Relaxed point defects in YNi3 (R-3m)

Each is one defect in a periodic cell, named by the atoms that it adds and removes. Nearby atoms may have rearranged, and its site needn't be the most stable one. Unless it was free, the lattice is the bulk crystal's, which may come from another functional.

One interstitial H atom (HNi9Y3, net moment 1.3 μB), relaxed in r2SCAN with the lattice free:
13
Lattice="2.4745 4.2859 0 2.4745 -4.2859 0 0 11.4292 -8.1406" pbc="T T T"
Y 4.892 11.384 -8.085
Ni 1.213 9.26 -6.167
Ni 3.622 9.26 -6.167
Ni 2.417 11.346 -6.167
H 2.417 4.241 -5.47
Y 2.417 7.098 -4.719
Ni 4.892 5.67 -4.041
Y 2.417 4.241 -3.264
Ni 2.417 -0.049 -1.962
Ni 1.176 2.1 -1.962
Ni 3.658 2.1 -1.962
Ni 2.417 -1.474 -0.012
Ni 2.417 1.384 -0.014
